Relaxed point defects in DyIn3O6 (I212121)

Each is one defect in a periodic cell, named by the atoms that it adds and removes. Nearby atoms may have rearranged, and its site needn't be the most stable one. Unless it was free, the lattice is the bulk crystal's, which may come from another functional.

One O vacancy (Dy8In24O47, charge +2), loosely relaxed in r2SCAN:
79
Lattice="0 10.2672 0 0 0 -10.2683 -10.2902 0 0" pbc="T T T"
Dy -7.732 9.917 -10.266
Dy -2.544 5.463 -10.236
In -5.166 2.584 -9.911
In -10.276 7.7 -9.884
O -3.577 3.856 -9.154
O -8.703 6.344 -9.161
O -6.7 1.254 -9.145
O -1.095 1.563 -9.071
O -9.182 3.574 -9.066
O -6.245 8.648 -9.058
O -1.629 9.048 -9.15
O -4.017 6.778 -9.043
O -3.838 1.09 -8.687
O -6.429 4.002 -8.727
O -9.1 9.116 -8.659
O -1.203 6.306 -8.621
Dy -5.454 0.007 -7.691
In -0.334 0.026 -7.739
In -7.742 2.593 -7.739
In -2.535 2.559 -7.748
In -9.935 5.128 -7.719
Dy -4.832 5.104 -7.721
In -7.765 7.666 -7.718
In -2.552 7.727 -7.651
O -9.085 1.159 -6.777
O -1.207 3.999 -6.766
O -6.471 6.214 -6.731
O -6.273 1.61 -6.356
O -4.023 3.497 -6.355
O -9.2 6.696 -6.366
O -1.097 8.744 -6.365
O -3.913 9.119 -6.412
O -1.552 1.268 -6.287
O -8.704 3.92 -6.278
O -6.754 8.98 -6.283
O -3.599 6.404 -6.243
In -5.256 7.61 -5.624
In -10.264 2.598 -5.511
Dy -7.751 0.351 -5.152
In -7.736 5.462 -5.156
In -2.453 10.042 -5.183
Dy -2.573 4.765 -5.136
In -5.17 2.566 -4.794
In -0.006 7.682 -4.841
O -3.635 1.045 -3.955
O -6.716 3.971 -4.01
O -1.576 6.416 -4.001
O -8.78 8.994 -4.037
O -9.182 1.629 -3.92
O -1.131 3.492 -3.92
O -6.131 6.806 -3.921
O -8.979 6.255 -3.602
O -1.408 9.131 -3.584
O -6.379 1.187 -3.512
O -3.943 3.908 -3.512
Dy -9.99 0.01 -2.572
In -7.717 2.62 -2.555
In -5.471 5.125 -2.571
Dy -0.28 5.092 -2.578
In -7.718 7.682 -2.601
In -2.576 2.538 -2.531
In -4.898 0.184 -2.405
In -2.426 7.667 -2.448
O -1.296 1.117 -1.562
O -8.997 4.005 -1.551
O -3.898 6.306 -1.643
O -6.344 9.122 -1.65
O -3.582 9.078 -1.298
O -6.237 3.567 -1.224
O -6.71 6.348 -1.17
O -1.043 6.703 -1.183
O -9.186 8.649 -1.236
O -8.727 1.26 -1.136
O -4.022 1.616 -1.15
O -1.554 3.86 -1.116
In -5.148 7.688 -0.377
In -10.276 2.566 -0.326
In -2.561 0.348 -0.002
In -7.708 4.799 -0.014

One O vacancy (Dy8In24O47, charge +1, atomic moments summing to 0.6 μB), relaxed in r2SCAN:
79
Lattice="0 10.2672 0 0 0 -10.2683 -10.2902 0 0" pbc="T T T"
Dy -7.727 9.915 -10.267
Dy -2.556 5.475 -10.25
In -5.158 2.576 -9.927
In -10.283 7.698 -9.9
O -6.706 1.261 -9.15
O -3.581 3.862 -9.157
O -1.61 9.051 -9.151
O -1.1 1.564 -9.071
O -9.187 3.573 -9.061
O -8.703 6.347 -9.149
O -6.252 8.648 -9.051
O -4.019 6.773 -9.045
O -3.848 1.105 -8.698
O -6.427 4.007 -8.719
O -9.093 9.111 -8.656
O -1.2 6.301 -8.635
Dy -5.458 0.004 -7.694
In -0.332 0.021 -7.735
In -7.738 2.595 -7.734
In -2.543 2.556 -7.745
In -9.935 5.134 -7.711
Dy -4.834 5.129 -7.708
In -7.743 7.671 -7.694
In -2.549 7.728 -7.662
O -9.08 1.159 -6.771
O -1.205 3.993 -6.767
O -6.429 6.26 -6.682
O -3.882 9.135 -6.522
O -6.269 1.616 -6.36
O -4.026 3.503 -6.359
O -9.189 6.695 -6.36
O -1.084 8.735 -6.37
O -1.555 1.255 -6.285
O -8.701 3.924 -6.273
O -3.58 6.408 -6.25
O -6.734 8.991 -6.268
In -10.268 2.591 -5.506
In -5.183 7.675 -5.496
In -2.486 10.007 -5.184
Dy -7.732 0.349 -5.142
Dy -2.577 4.772 -5.139
In -7.721 5.47 -5.146
In -5.164 2.566 -4.79
In -0.001 7.688 -4.835
O -3.605 1.101 -3.985
O -6.724 3.95 -4.008
O -1.56 6.404 -4.025
O -8.766 8.996 -4.032
O -9.183 1.623 -3.917
O -1.128 3.498 -3.918
O -6.184 6.754 -3.899
O -8.99 6.255 -3.597
O -1.373 9.136 -3.598
O -6.369 1.183 -3.507
O -3.945 3.928 -3.511
Dy -9.993 0.004 -2.572
In -5.485 5.12 -2.566
Dy -0.294 5.11 -2.575
In -7.715 7.678 -2.594
In -4.85 0.086 -2.496
In -2.588 2.537 -2.535
In -7.715 2.608 -2.549
In -2.518 7.676 -2.536
O -1.297 1.121 -1.559
O -3.924 6.285 -1.63
O -6.352 9.115 -1.638
O -9.005 4.005 -1.55
O -4.046 1.579 -1.186
O -6.247 3.564 -1.216
O -1.089 6.736 -1.216
O -9.186 8.648 -1.233
O -3.577 9.06 -1.234
O -8.733 1.261 -1.127
O -1.563 3.861 -1.116
O -6.724 6.344 -1.145
In -5.153 7.688 -0.372
In -10.285 2.568 -0.328
In -2.573 0.34 -0.004
In -7.714 4.797 -0.005

One Dy vacancy (Dy7In24O48, charge -3), loosely relaxed in r2SCAN:
79
Lattice="0 10.2672 0 0 0 -10.2683 -10.2902 0 0" pbc="T T T"
Dy -2.556 5.483 -10.259
In -2.62 0.347 -10.231
Dy -7.623 9.907 -10.145
In -5.162 2.475 -9.862
In -10.268 7.713 -9.903
O -6.871 1.414 -9.27
O -3.57 3.88 -9.17
O -8.74 6.32 -9.15
O -6.413 8.373 -9.171
O -1.575 9.054 -9.164
O -9.198 3.585 -9.059
O -3.993 6.734 -9.061
O -1.068 1.562 -9.047
O -3.854 1.16 -8.756
O -6.417 4.076 -8.729
O -1.215 6.309 -8.633
O -9.111 9.102 -8.629
In -2.608 2.481 -7.722
In -7.697 2.598 -7.733
In -9.95 5.133 -7.706
Dy -4.809 5.132 -7.705
In -7.695 7.666 -7.679
In -2.608 7.784 -7.689
In -0.351 10.265 -7.705
O -9.111 1.161 -6.782
O -1.215 3.956 -6.778
O -6.416 6.19 -6.682
O -3.854 9.105 -6.653
O -9.198 6.68 -6.351
O -1.068 8.702 -6.363
O -3.993 3.53 -6.349
O -8.74 3.945 -6.261
O -1.575 1.21 -6.247
O -6.415 1.893 -6.24
O -3.569 6.385 -6.242
O -6.871 8.85 -6.141
In -10.269 2.55 -5.508
In -5.162 7.789 -5.549
Dy -7.623 0.358 -5.265
Dy -2.556 4.782 -5.151
In -2.618 9.917 -5.178
In -7.698 5.477 -5.138
In -5.147 2.581 -4.785
In -10.259 7.73 -4.822
O -3.549 1.225 -4.014
O -6.736 3.945 -3.958
O -1.538 6.408 -4.024
O -8.733 9.023 -4.002
O -9.141 1.615 -3.934
O -1.098 3.512 -3.911
O -6.212 6.709 -3.941
O -4.056 8.695 -3.893
O -8.991 6.272 -3.582
O -1.29 9.157 -3.6
O -6.33 1.141 -3.506
O -3.923 3.983 -3.511
Dy -9.942 -0.001 -2.571
In -5.497 5.132 -2.572
Dy -0.286 5.133 -2.571
In -7.668 7.71 -2.614
In -2.584 7.737 -2.604
In -4.784 10.266 -2.571
In -2.583 2.528 -2.538
In -7.667 2.555 -2.528
O -8.992 3.993 -1.559
O -3.924 6.28 -1.631
O -6.33 9.123 -1.636
O -1.29 1.109 -1.539
O -4.056 1.569 -1.249
O -6.212 3.556 -1.202
O -6.736 6.32 -1.186
O -1.098 6.753 -1.232
O -9.141 8.65 -1.208
O -8.731 1.242 -1.139
O -1.538 3.857 -1.119
O -3.549 9.039 -1.129
In -5.146 7.683 -0.357
In -10.259 2.535 -0.32
In -7.698 4.789 -0.005

One Dy vacancy (Dy7In24O48, charge -2, atomic moments summing to 0.9 μB), loosely relaxed in r2SCAN:
79
Lattice="0 10.2672 0 0 0 -10.2683 -10.2902 0 0" pbc="T T T"
In -2.59 0.32 -10.26
Dy -7.626 9.898 -10.148
In -5.19 2.49 -9.877
In -10.26 7.699 -9.915
O -6.824 1.374 -9.225
O -3.577 3.82 -9.167
O -8.743 6.312 -9.152
O -6.417 8.351 -9.18
O -1.579 9.046 -9.168
O -9.2 3.568 -9.054
O -3.989 6.719 -9.061
O -1.108 1.558 -9.049
O -3.85 1.121 -8.707
O -6.419 4.074 -8.739
O -1.214 6.287 -8.649
O -9.119 9.101 -8.632
In -2.576 2.513 -7.689
In -7.699 2.6 -7.728
In -9.942 5.132 -7.705
Dy -4.827 5.132 -7.706
In -7.7 7.664 -7.682
In -2.577 7.753 -7.719
In -0.353 10.266 -7.706
O -9.118 1.162 -6.778
O -1.214 3.977 -6.762
O -6.42 6.188 -6.674
O -3.849 9.149 -6.706
O -9.201 6.696 -6.355
O -1.106 8.706 -6.361
O -3.99 3.545 -6.35
O -8.743 3.952 -6.26
O -1.578 1.219 -6.243
O -6.419 1.913 -6.229
O -3.576 6.443 -6.245
O -6.833 8.882 -6.18
In -10.259 2.566 -5.494
In -5.189 7.778 -5.537
Dy -7.626 0.365 -5.263
In -2.589 9.945 -5.151
Dy -2.559 4.805 -5.139
In -7.709 5.476 -5.131
In -5.149 2.598 -4.772
In -10.262 7.732 -4.821
O -3.55 1.23 -3.998
O -6.739 3.954 -3.952
O -1.543 6.416 -4.024
O -8.723 9.021 -4.015
O -9.139 1.621 -3.928
O -1.11 3.521 -3.914
O -6.216 6.719 -3.94
O -4.04 8.715 -3.946
O -9 6.274 -3.583
O -1.279 9.16 -3.593
O -6.326 1.143 -3.504
O -3.923 3.986 -3.505
Dy -9.927 -0.001 -2.57
In -4.79 -0.001 -2.571
In -5.503 5.133 -2.573
Dy -0.285 5.132 -2.572
In -7.673 7.705 -2.612
In -2.582 7.735 -2.611
In -2.581 2.531 -2.531
In -7.673 2.559 -2.531
O -9.001 3.99 -1.558
O -3.923 6.279 -1.638
O -6.326 9.12 -1.638
O -1.278 1.108 -1.547
O -4.039 1.55 -1.197
O -6.217 3.546 -1.205
O -6.739 6.31 -1.191
O -1.11 6.745 -1.229
O -9.138 8.644 -1.212
O -8.72 1.245 -1.124
O -1.543 3.849 -1.118
O -3.551 9.035 -1.145
In -5.149 7.666 -0.37
In -10.262 2.533 -0.319
In -7.709 4.789 -0.012
Dy -2.558 5.462 -0.003

One In vacancy (Dy8In23O48, charge -3), loosely relaxed in r2SCAN:
79
Lattice="0 10.2672 0 0 0 -10.2683 -10.2902 0 0" pbc="T T T"
In -2.575 0.347 -10.25
In -7.713 4.786 -10.251
Dy -2.555 5.494 -10.231
Dy -7.733 9.906 -10.23
In -5.144 2.566 -9.939
In -10.288 7.7 -9.916
O -6.683 1.266 -9.172
O -3.605 3.867 -9.172
O -1.104 1.565 -9.09
O -9.183 3.567 -9.089
O -8.689 6.333 -9.134
O -1.599 9.065 -9.135
O -4.032 6.751 -9.026
O -6.254 8.648 -9.026
O -3.885 1.13 -8.727
O -6.402 4.003 -8.729
O -1.166 6.347 -8.681
O -9.122 9.052 -8.681
Dy -5.48 0.028 -7.661
In -0.348 0.049 -7.667
In -2.515 2.544 -7.712
In -7.772 2.588 -7.713
In -9.94 5.083 -7.666
Dy -4.808 5.106 -7.66
In -7.753 7.691 -7.654
In -2.535 7.709 -7.654
O -8.877 0.937 -6.993
O -1.408 4.192 -6.991
O -6.401 6.292 -6.701
O -3.887 9.108 -6.7
O -1.747 1.087 -6.424
O -8.54 4.044 -6.424
O -6.24 1.637 -6.326
O -4.047 3.495 -6.326
O -9.194 6.73 -6.343
O -1.094 8.67 -6.344
O -3.57 6.396 -6.212
O -6.716 9.005 -6.211
In -5.144 7.7 -5.472
Dy -7.835 0.454 -5.163
Dy -2.453 4.68 -5.165
In -7.719 5.457 -5.16
In -2.568 9.944 -5.16
In -10.288 7.7 -4.801
In -5.143 2.566 -4.742
O -3.551 1.199 -3.984
O -6.736 3.933 -3.984
O -1.559 6.408 -4.033
O -8.728 8.991 -4.034
O -6.242 6.699 -3.92
O -4.045 8.7 -3.92
O -9.077 1.547 -3.762
O -1.21 3.587 -3.762
O -8.995 6.255 -3.584
O -1.292 9.144 -3.585
O -6.306 1.163 -3.491
O -3.98 3.968 -3.491
Dy -9.973 0.033 -2.578
In -4.785 0.006 -2.568
In -5.502 5.127 -2.569
Dy -0.313 5.1 -2.577
In -7.697 7.683 -2.61
In -2.59 7.717 -2.61
In -7.718 2.577 -2.543
In -2.569 2.554 -2.543
O -3.942 6.289 -1.611
O -6.345 9.11 -1.61
O -1.293 1.118 -1.541
O -8.994 4.014 -1.541
O -4.036 1.569 -1.213
O -6.252 3.563 -1.214
O -1.133 6.77 -1.238
O -9.153 8.63 -1.238
O -6.722 6.348 -1.127
O -3.565 9.052 -1.127
O -8.733 1.255 -1.027
O -1.553 3.876 -1.028
In -10.288 2.566 -0.32
In -5.144 7.699 -0.343

One In vacancy (Dy8In23O48, charge -2, atomic moments summing to 0.9 μB), loosely relaxed in r2SCAN:
79
Lattice="0 10.2672 0 0 0 -10.2683 -10.2902 0 0" pbc="T T T"
In -2.582 0.336 -10.252
In -7.707 4.798 -10.252
Dy -2.553 5.487 -10.235
Dy -7.733 9.912 -10.234
In -5.143 2.568 -9.933
In -10.288 7.701 -9.909
O -6.695 1.273 -9.164
O -3.593 3.863 -9.167
O -1.107 1.56 -9.094
O -9.182 3.573 -9.093
O -8.691 6.345 -9.135
O -1.599 9.055 -9.138
O -4.026 6.748 -9.029
O -6.259 8.652 -9.028
O -3.885 1.126 -8.73
O -6.402 4.01 -8.732
O -1.166 6.33 -8.668
O -9.12 9.076 -8.662
Dy -5.472 0.022 -7.668
In -0.378 0.038 -7.671
In -2.523 2.533 -7.717
In -7.761 2.606 -7.718
In -9.918 5.092 -7.669
Dy -4.813 5.112 -7.668
In -7.749 7.692 -7.654
In -2.538 7.706 -7.655
O -8.912 0.963 -6.975
O -1.382 4.174 -6.979
O -6.399 6.297 -6.7
O -3.887 9.103 -6.699
O -1.743 1.096 -6.406
O -8.544 4.036 -6.405
O -6.249 1.635 -6.332
O -4.041 3.497 -6.333
O -9.188 6.73 -6.338
O -1.099 8.668 -6.339
O -3.566 6.386 -6.212
O -6.72 9.013 -6.211
In -5.143 7.699 -5.47
Dy -7.821 0.439 -5.172
Dy -2.464 4.694 -5.181
In -7.708 5.464 -5.157
In -2.576 9.936 -5.157
In -5.143 2.566 -4.755
In -10.288 7.699 -4.801
O -3.571 1.195 -3.985
O -6.715 3.936 -3.985
O -1.555 6.386 -4.028
O -8.733 9.012 -4.025
O -6.241 6.702 -3.919
O -4.046 8.696 -3.919
O -9.089 1.596 -3.779
O -1.197 3.532 -3.78
O -8.992 6.265 -3.582
O -1.295 9.134 -3.582
O -6.335 1.162 -3.496
O -3.949 3.969 -3.498
Dy -9.991 0.016 -2.568
In -5.486 5.138 -2.57
Dy -0.296 5.115 -2.57
In -7.694 7.689 -2.607
In -2.592 7.708 -2.608
In -4.799 10.26 -2.57
In -2.601 2.529 -2.524
In -7.687 2.6 -2.524
O -3.935 6.285 -1.608
O -6.351 9.113 -1.608
O -1.298 1.114 -1.544
O -8.989 4.018 -1.544
O -4.055 1.554 -1.209
O -6.234 3.578 -1.21
O -1.12 6.76 -1.234
O -9.164 8.639 -1.231
O -8.729 1.263 -1.063
O -1.558 3.868 -1.068
O -6.72 6.352 -1.129
O -3.567 9.046 -1.13
In -10.289 2.566 -0.321
In -5.143 7.699 -0.34

One interstitial O atom (Dy8In24O49, charge -2), loosely relaxed in r2SCAN:
81
Lattice="0 10.2672 0 0 0 -10.2683 -10.2902 0 0" pbc="T T T"
In -5.159 2.591 -9.979
In -10.148 7.556 -10.007
O -6.681 1.265 -9.167
O -3.573 3.852 -9.175
O -1.548 9.033 -9.169
O -1.073 1.55 -9.091
O -9.196 3.558 -9.105
O -4.001 6.752 -9.044
O -6.204 8.658 -9.041
O -8.537 6.282 -8.9
O -6.426 4.012 -8.769
O -3.836 1.122 -8.743
O -1.149 6.263 -8.677
O -9.043 9.067 -8.65
In -2.519 2.542 -7.768
In -7.725 2.599 -7.782
In -0.319 10.228 -7.759
In -9.886 5.135 -7.698
Dy -4.828 5.117 -7.731
In -2.503 7.709 -7.711
Dy -5.42 10.265 -7.717
In -7.682 7.679 -7.639
O -9.064 1.131 -6.807
O -1.173 3.97 -6.787
O -3.834 9.118 -6.703
O -6.363 6.242 -6.643
O -6.254 1.608 -6.378
O -3.992 3.498 -6.384
O -9.175 6.72 -6.351
O -1.077 8.7 -6.371
O -1.562 1.203 -6.309
O -8.676 3.893 -6.289
O -3.536 6.386 -6.267
O -6.65 8.981 -6.246
In -10.267 2.556 -5.515
In -5.122 7.655 -5.435
Dy -7.711 0.299 -5.155
In -7.693 5.454 -5.154
In -2.556 9.932 -5.171
Dy -2.517 4.768 -5.129
In -5.119 2.554 -4.809
In -10.27 7.685 -4.822
O -6.684 3.889 -4.053
O -3.552 1.202 -4.025
O -9.143 1.575 -3.984
O -1.564 6.409 -4.032
O -8.704 8.955 -3.996
O -1.095 3.477 -3.935
O -6.27 6.683 -3.886
O -4.047 8.718 -3.944
O -9.033 6.192 -3.751
O -6.326 1.12 -3.56
O -1.285 9.158 -3.633
O -3.923 3.963 -3.54
Dy -9.972 0.014 -2.601
In -7.671 2.536 -2.597
In -2.56 2.552 -2.565
In -5.474 5.121 -2.58
In -2.608 7.745 -2.632
In -4.815 10.253 -2.571
Dy -0.24 5.248 -2.451
In -7.856 7.496 -2.419
O -9.059 3.763 -1.7
O -3.909 6.272 -1.685
O -1.287 1.12 -1.573
O -6.37 9.07 -1.637
O -6.266 3.548 -1.263
O -4.045 1.572 -1.239
O -1.321 6.887 -1.222
O -9.226 8.837 -1.205
O -8.669 1.224 -1.141
O -1.575 3.869 -1.116
O -9.134 6.242 -1.104
O -6.519 6.304 -1.074
O -3.586 9.083 -1.149
In -10.262 2.537 -0.388
In -5.107 7.702 -0.375
In -7.826 4.863 -0.117
In -2.546 0.318 -0.019
Dy -2.57 5.507 -0.032
Dy -7.701 9.899 -0.016

One interstitial O atom (Dy8In24O49, charge -1, atomic moments summing to 0.9 μB), loosely relaxed in r2SCAN:
81
Lattice="0 10.2672 0 0 0 -10.2683 -10.2902 0 0" pbc="T T T"
In -5.141 2.576 -9.971
In -10.194 7.604 -9.938
O -6.684 1.266 -9.171
O -3.563 3.854 -9.178
O -1.548 9.032 -9.165
O -1.076 1.549 -9.082
O -9.183 3.567 -9.096
O -4.003 6.75 -9.054
O -6.216 8.655 -9.052
O -8.575 6.313 -8.961
O -3.835 1.119 -8.741
O -6.415 4.002 -8.747
O -1.157 6.263 -8.673
O -9.047 9.086 -8.652
In -2.523 2.537 -7.759
In -7.721 2.586 -7.764
In -9.893 5.13 -7.695
Dy -4.819 5.121 -7.725
In -2.519 7.713 -7.705
In -0.324 10.239 -7.744
Dy -5.424 10.264 -7.715
In -7.686 7.684 -7.647
O -9.064 1.131 -6.792
O -1.173 3.966 -6.787
O -6.373 6.247 -6.662
O -3.839 9.12 -6.703
O -6.252 1.606 -6.372
O -3.999 3.494 -6.385
O -9.175 6.717 -6.371
O -1.082 8.699 -6.375
O -1.562 1.203 -6.3
O -8.678 3.894 -6.29
O -3.543 6.387 -6.268
O -6.661 8.984 -6.246
In -10.265 2.551 -5.515
In -5.123 7.663 -5.445
In -7.688 5.449 -5.166
In -2.558 9.93 -5.169
Dy -7.705 0.309 -5.146
Dy -2.534 4.761 -5.147
In -5.119 2.55 -4.805
In -10.273 7.686 -4.839
O -3.554 1.199 -4.027
O -9.145 1.59 -3.951
O -6.687 3.891 -4.043
O -1.578 6.411 -4.046
O -8.709 8.958 -4.002
O -1.1 3.472 -3.94
O -6.252 6.673 -3.9
O -4.045 8.713 -3.944
O -9.029 6.195 -3.754
O -1.279 9.152 -3.628
O -6.329 1.129 -3.541
O -3.918 3.961 -3.533
In -2.566 2.534 -2.567
In -7.662 2.554 -2.584
In -5.466 5.115 -2.582
In -2.607 7.746 -2.633
Dy -9.972 10.266 -2.592
In -4.808 10.251 -2.574
Dy -0.305 5.205 -2.541
In -7.805 7.526 -2.5
O -3.908 6.277 -1.67
O -1.275 1.124 -1.567
O -9.001 3.876 -1.639
O -6.367 9.071 -1.642
O -4.038 1.562 -1.236
O -6.247 3.55 -1.246
O -9.195 6.2 -1.169
O -1.257 6.869 -1.236
O -9.203 8.747 -1.204
O -8.694 1.25 -1.138
O -1.557 3.864 -1.126
O -6.578 6.306 -1.095
O -3.576 9.073 -1.148
In -10.272 2.551 -0.362
In -5.113 7.699 -0.379
In -2.547 0.319 -0.019
In -7.753 4.838 -0.041
Dy -2.564 5.497 -0.025
Dy -7.694 9.905 -0.015

One interstitial Dy atom (Dy9In24O48, charge +3), loosely relaxed in r2SCAN:
81
Lattice="0 10.2672 0 0 0 -10.2683 -10.2902 0 0" pbc="T T T"
In -2.556 0.354 -10.247
In -5.122 2.584 -9.951
In -10.274 7.724 -9.904
O -6.671 1.191 -9.186
O -9.361 3.709 -9.193
O -3.606 3.939 -9.146
O -8.687 6.357 -9.106
O -3.902 6.901 -9.129
O -1.55 9.089 -9.143
O -1.046 1.608 -9.043
O -6.231 8.575 -9.022
O -3.859 1.173 -8.7
O -6.539 3.894 -8.651
O -1.186 6.331 -8.629
O -9.059 9.138 -8.617
In -8.259 2.214 -8.403
Dy -4.732 5.39 -7.895
In -2.551 2.578 -7.744
In -9.973 5.191 -7.663
In -7.733 7.661 -7.664
In -2.488 7.789 -7.672
Dy -5.402 10.214 -7.69
In -0.379 10.259 -7.702
O -9.057 1.171 -6.801
O -1.252 4 -6.758
O -3.824 9.145 -6.662
O -6.456 6.018 -6.644
Dy -6.571 3.623 -6.458
O -1.587 1.242 -6.266
O -4.25 3.61 -6.335
O -8.739 3.947 -6.284
O -3.588 6.431 -6.321
O -9.199 6.744 -6.301
O -1.071 8.739 -6.332
O -6.102 1.518 -6.217
O -6.687 8.906 -6.24
In -0.024 2.578 -5.478
In -5.098 7.699 -5.414
Dy -7.68 0.315 -5.12
Dy -2.624 4.8 -5.145
In -2.527 9.913 -5.126
In -7.848 5.702 -4.98
In -0.03 7.757 -4.765
In -4.929 2.389 -4.532
O -6.722 3.92 -4.167
O -1.597 6.406 -4.057
O -8.692 9.017 -4.002
O -3.42 1.136 -3.898
O -9.125 1.626 -3.929
O -1.15 3.515 -3.934
O -6.253 6.717 -3.895
O -4.014 8.699 -3.906
O -1.247 9.152 -3.562
O -3.935 3.95 -3.459
O -9.067 6.37 -3.475
O -6.309 1.141 -3.435
Dy -0.341 5.139 -2.598
In -5.479 5.151 -2.561
In -2.557 7.738 -2.586
Dy -9.955 0.014 -2.549
In -2.548 2.546 -2.5
In -7.686 2.585 -2.535
In -7.686 7.72 -2.547
In -4.736 10.227 -2.509
O -8.999 4.011 -1.628
O -3.919 6.293 -1.645
O -6.308 9.097 -1.627
O -1.269 1.122 -1.542
O -4.029 1.577 -1.193
O -6.255 3.599 -1.212
O -1.08 6.773 -1.234
O -9.167 8.655 -1.218
O -1.586 3.891 -1.14
O -6.704 6.36 -1.121
O -3.516 9.066 -1.117
O -8.698 1.291 -1.002
In -0.075 2.58 -0.444
In -5.102 7.722 -0.407
In -7.752 4.851 -0.054
Dy -2.505 5.53 -0.04
Dy -7.682 9.809 -0.023

One interstitial In atom (Dy8In25O48, charge +3), loosely relaxed in r2SCAN:
81
Lattice="0 10.2672 0 0 0 -10.2683 -10.2902 0 0" pbc="T T T"
In -2.56 0.349 -10.257
In -5.117 2.577 -9.937
In -10.276 7.715 -9.91
O -6.683 1.209 -9.202
O -9.292 3.647 -9.16
O -1.556 9.078 -9.153
O -1.064 1.591 -9.054
O -3.581 3.929 -9.134
O -8.684 6.344 -9.109
O -3.904 6.899 -9.137
O -6.238 8.587 -9.022
O -3.862 1.168 -8.701
O -6.477 3.909 -8.594
O -1.184 6.315 -8.633
O -9.067 9.123 -8.622
In -8.127 2.275 -8.189
Dy -4.724 5.376 -7.896
In -2.532 2.566 -7.761
In -9.954 5.17 -7.688
In -7.741 7.665 -7.669
In -2.496 7.786 -7.679
Dy -5.421 10.229 -7.706
In -0.387 10.254 -7.716
O -9.11 1.132 -6.77
O -1.224 3.99 -6.75
O -3.842 9.151 -6.67
O -6.451 6.009 -6.636
In -6.512 3.731 -6.42
O -1.612 1.244 -6.273
O -6.23 1.625 -6.315
O -4.291 3.624 -6.314
O -8.655 3.913 -6.318
O -3.585 6.43 -6.317
O -9.2 6.721 -6.306
O -1.081 8.734 -6.341
O -6.686 8.919 -6.242
In -0.027 2.555 -5.475
In -5.101 7.7 -5.415
Dy -7.7 0.329 -5.124
Dy -2.619 4.802 -5.136
In -2.539 9.913 -5.134
In -7.854 5.692 -4.98
In -0.036 7.752 -4.776
In -4.956 2.408 -4.554
O -6.721 3.923 -4.181
O -1.596 6.398 -4.055
O -8.7 9.014 -4.016
O -3.443 1.149 -3.918
O -9.133 1.63 -3.928
O -1.147 3.511 -3.934
O -6.262 6.717 -3.896
O -4.022 8.702 -3.909
O -1.26 9.145 -3.576
O -6.307 1.146 -3.471
O -3.936 3.953 -3.458
O -9.071 6.368 -3.477
Dy -9.965 0.007 -2.56
Dy -0.335 5.128 -2.589
In -5.477 5.158 -2.558
In -2.563 7.736 -2.59
In -2.547 2.544 -2.498
In -7.69 2.579 -2.536
In -7.692 7.723 -2.544
In -4.742 10.234 -2.516
O -8.991 4.009 -1.615
O -3.92 6.296 -1.646
O -6.318 9.11 -1.625
O -1.269 1.119 -1.544
O -4.033 1.581 -1.196
O -6.253 3.601 -1.2
O -1.083 6.768 -1.24
O -9.174 8.653 -1.22
O -8.697 1.273 -1.067
O -1.564 3.877 -1.124
O -6.706 6.359 -1.115
O -3.524 9.068 -1.127
In -0.038 2.558 -0.415
In -5.11 7.731 -0.407
In -7.743 4.831 -0.039
Dy -2.502 5.524 -0.047
Dy -7.702 9.837 -0.021

One interstitial In atom (Dy8In25O48, charge +1), loosely relaxed in r2SCAN:
81
Lattice="0 10.2672 0 0 0 -10.2683 -10.2902 0 0" pbc="T T T"
In -2.56 0.35 -10.251
In -5.116 2.587 -9.947
In -10.272 7.716 -9.913
O -6.661 1.207 -9.225
O -3.576 3.937 -9.16
O -1.554 9.076 -9.156
O -9.293 3.656 -9.15
O -8.7 6.356 -9.118
O -3.91 6.893 -9.133
O -1.078 1.597 -9.045
O -6.241 8.598 -9.031
O -3.861 1.168 -8.705
O -6.457 3.934 -8.617
O -1.193 6.316 -8.64
O -9.068 9.134 -8.631
In -8.13 2.259 -8.183
Dy -4.724 5.361 -7.894
In -2.553 2.576 -7.743
In -9.962 5.172 -7.679
In -7.736 7.67 -7.672
In -2.497 7.778 -7.682
Dy -5.418 10.23 -7.714
In -0.384 10.259 -7.709
O -9.117 1.106 -6.732
O -1.238 4 -6.742
O -6.443 6.069 -6.654
O -3.843 9.141 -6.683
O -4.242 3.598 -6.352
In -6.529 3.703 -6.418
O -1.618 1.24 -6.266
O -6.195 1.579 -6.31
O -8.7 3.922 -6.284
O -3.578 6.423 -6.317
O -9.2 6.736 -6.307
O -1.09 8.727 -6.343
O -6.687 8.943 -6.244
In -0.029 2.557 -5.468
In -5.116 7.694 -5.432
Dy -7.692 0.326 -5.116
Dy -2.618 4.801 -5.138
In -2.544 9.91 -5.14
In -7.862 5.671 -4.981
In -0.034 7.754 -4.78
In -4.937 2.387 -4.572
O -6.724 3.913 -4.146
O -1.596 6.396 -4.055
O -8.701 9.019 -4.011
O -3.424 1.137 -3.902
O -9.136 1.624 -3.913
O -1.15 3.515 -3.92
O -6.272 6.721 -3.901
O -4.022 8.692 -3.918
O -1.259 9.141 -3.575
O -6.3 1.134 -3.465
O -3.93 3.949 -3.469
O -9.079 6.379 -3.476
Dy -9.966 0.014 -2.561
In -5.484 5.15 -2.568
Dy -0.329 5.128 -2.587
In -2.567 7.731 -2.596
In -2.545 2.548 -2.493
In -7.686 2.586 -2.535
In -7.691 7.726 -2.547
In -4.741 10.231 -2.516
O -9 4.012 -1.602
O -3.922 6.292 -1.647
O -6.319 9.114 -1.622
O -1.263 1.124 -1.534
O -4.021 1.579 -1.198
O -6.251 3.604 -1.205
O -1.082 6.768 -1.248
O -9.176 8.662 -1.226
O -8.702 1.273 -1.068
O -1.561 3.884 -1.119
O -6.709 6.369 -1.12
O -3.522 9.061 -1.127
In -0.036 2.564 -0.395
In -5.117 7.726 -0.403
Dy -2.505 5.527 -0.05
In -7.732 4.836 -0.029
Dy -7.702 9.85 -0.023
